Relaxed structures: LaPtRhGe2

The outermost plane of Pt on both faces of a (100) film of LaPtRhGe2 was replaced by Ni, Ru or Ir. The film has 20 atoms in its cell. They relaxed, at the in-plane lattice that an earlier step gave it.

A (100) film of LaPtRhGe2, about 8 Å thick (on the ordered crystal's own axes), relaxed in PBEsol:
20
Lattice="4.2666 0 0 0 10.2156 0 0 0 19.3998" pbc="T T F"
Ge 0 5.041 6.264
Pt 2.133 6.452 6.486
Ge 2.133 9.07 6.467
La 2.133 2.489 6.672
Rh 0 10.171 6.834
La 0 7.632 8.457
Pt 0 3.851 8.603
Ge 2.133 5.124 8.581
Rh 2.133 0.084 8.687
Ge 0 1.362 8.776
Ge 2.133 8.853 10.624
Rh 0 10.132 10.713
Ge 0 5.091 10.819
Pt 2.133 6.365 10.797
La 2.133 2.584 10.943
Rh 2.133 0.044 12.566
La 0 7.727 12.727
Ge 0 1.146 12.933
Pt 0 3.764 12.914
Ge 2.133 5.175 13.136

A (100) film of LaPtRhGe2, about 8 Å thick (on the ordered crystal's own axes), relaxed in r2SCAN:
20
Lattice="4.2666 0 0 0 10.2156 0 0 0 19.3998" pbc="T T F"
Ge 0 5.011 6.23
Ge 2.133 9.087 6.392
Pt 2.133 6.415 6.456
La 2.133 2.494 6.588
Rh 0 10.171 6.784
La 0 7.638 8.423
Pt 0 3.84 8.613
Ge 2.133 5.112 8.568
Rh 2.133 0.069 8.67
Ge 0 1.337 8.749
Ge 2.133 8.879 10.651
Rh 0 10.146 10.73
Ge 0 5.103 10.832
Pt 2.133 6.376 10.787
La 2.133 2.578 10.976
Rh 2.133 0.044 12.616
La 0 7.721 12.812
Pt 0 3.801 12.944
Ge 0 1.128 13.008
Ge 2.133 5.205 13.169

A (100) film of LaPtRhGe2, about 8 Å thick (on the ordered crystal's own axes), with Ni for the outermost Pt, relaxed in PBEsol:
20
Lattice="4.2666 0 0 0 10.2156 0 0 0 19.871" pbc="T T F"
Ge 0 5.148 6.581
Ni 2.133 6.396 6.818
Ge 2.133 8.931 6.785
La 2.133 2.574 6.922
Rh 0 10.075 7.081
La 0 7.582 8.745
Pt 0 3.829 8.848
Ge 2.133 5.168 8.779
Rh 2.133 0.067 8.92
Ge 0 1.337 8.973
Ge 2.133 8.879 10.898
Pt 2.133 6.386 11.023
Rh 0 10.148 10.951
La 2.133 2.633 11.126
Ge 0 5.048 11.092
Rh 2.133 0.141 12.79
La 0 7.642 12.949
Ge 0 1.284 13.086
Ni 0 3.82 13.053
Ge 2.133 5.067 13.29

A (100) film of LaPtRhGe2, about 8 Å thick (on the ordered crystal's own axes), with Ni for the outermost Pt, relaxed in r2SCAN:
20
Lattice="4.2666 0 0 0 10.2156 0 0 0 19.871" pbc="T T F"
Ge 0 5.118 6.544
Ge 2.133 8.95 6.716
La 2.133 2.591 6.843
Ni 2.133 6.352 6.782
Rh 0 10.078 7.034
La 0 7.579 8.713
Ge 2.133 5.156 8.762
Rh 2.133 0.056 8.903
Pt 0 3.821 8.856
Ge 0 1.316 8.951
Ge 2.133 8.899 10.92
Pt 2.133 6.395 11.015
Rh 0 10.16 10.968
Ge 0 5.059 11.109
La 2.133 2.637 11.158
Rh 2.133 0.138 12.837
La 0 7.624 13.028
Ni 0 3.864 13.089
Ge 0 1.265 13.155
Ge 2.133 5.098 13.327

A (100) film of LaPtRhGe2, about 8 Å thick (on the ordered crystal's own axes), with Ru for the outermost Pt, relaxed in PBEsol:
20
Lattice="4.2666 0 0 0 10.2156 0 0 0 19.871" pbc="T T F"
Ge 0 5.159 6.533
Ru 2.133 6.429 6.657
Ge 2.133 8.902 6.801
La 2.133 2.555 6.958
Rh 0 10.03 7.086
Pt 0 3.838 8.798
Ge 2.133 5.212 8.786
La 0 7.547 8.79
Rh 2.133 0.069 8.919
Ge 0 1.324 8.957
Ge 2.133 8.891 10.914
Rh 0 10.147 10.952
La 2.133 2.668 11.081
Ge 0 5.003 11.085
Pt 2.133 6.378 11.073
Rh 2.133 0.186 12.785
La 0 7.66 12.913
Ge 0 1.314 13.07
Ru 0 3.787 13.214
Ge 2.133 5.056 13.338

A (100) film of LaPtRhGe2, about 8 Å thick (on the ordered crystal's own axes), with Ru for the outermost Pt, relaxed in r2SCAN:
20
Lattice="4.2666 0 0 0 10.2156 0 0 0 19.871" pbc="T T F"
Ge 0 5.142 6.485
Ru 2.133 6.427 6.611
Ge 2.133 8.909 6.751
La 2.133 2.576 6.891
Rh 0 10.031 7.036
Pt 0 3.84 8.795
Ge 2.133 5.216 8.764
La 0 7.545 8.781
Rh 2.133 0.053 8.903
Ge 0 1.307 8.932
Ge 2.133 8.909 10.939
Rh 0 10.162 10.968
La 2.133 2.67 11.09
Ge 0 5 11.107
Pt 2.133 6.376 11.076
Rh 2.133 0.185 12.835
La 0 7.639 12.98
Ge 0 1.306 13.12
Ru 0 3.788 13.26
Ge 2.133 5.074 13.386

A (100) film of LaPtRhGe2, about 8 Å thick (on the ordered crystal's own axes), with Ir for the outermost Pt, relaxed in PBEsol:
20
Lattice="4.2666 0 0 0 10.2156 0 0 0 19.871" pbc="T T F"
Ge 0 5.108 6.48
Ir 2.133 6.443 6.711
Ge 2.133 8.945 6.769
La 2.133 2.585 6.939
Rh 0 10.072 7.082
La 0 7.566 8.745
Pt 0 3.848 8.81
Ge 2.133 5.173 8.812
Rh 2.133 0.066 8.915
Ge 0 1.341 8.973
Ge 2.133 8.875 10.898
Rh 0 10.15 10.956
La 2.133 2.65 11.126
Ge 0 5.043 11.059
Pt 2.133 6.368 11.061
Rh 2.133 0.143 12.789
La 0 7.631 12.932
Ge 0 1.271 13.102
Ir 0 3.772 13.16
Ge 2.133 5.108 13.391

A (100) film of LaPtRhGe2, about 8 Å thick (on the ordered crystal's own axes), with Ir for the outermost Pt, relaxed in r2SCAN:
20
Lattice="4.2666 0 0 0 10.2156 0 0 0 19.871" pbc="T T F"
Ge 0 5.097 6.433
Ir 2.133 6.433 6.674
Ge 2.133 8.945 6.721
La 2.133 2.606 6.869
Rh 0 10.069 7.031
La 0 7.567 8.744
Pt 0 3.849 8.804
Ge 2.133 5.176 8.792
Rh 2.133 0.05 8.899
Ge 0 1.32 8.945
Ge 2.133 8.896 10.926
Rh 0 10.166 10.972
La 2.133 2.649 11.127
Ge 0 5.039 11.079
Pt 2.133 6.367 11.067
Rh 2.133 0.147 12.84
La 0 7.609 13.002
Ge 0 1.27 13.15
Ir 0 3.783 13.197
Ge 2.133 5.118 13.438
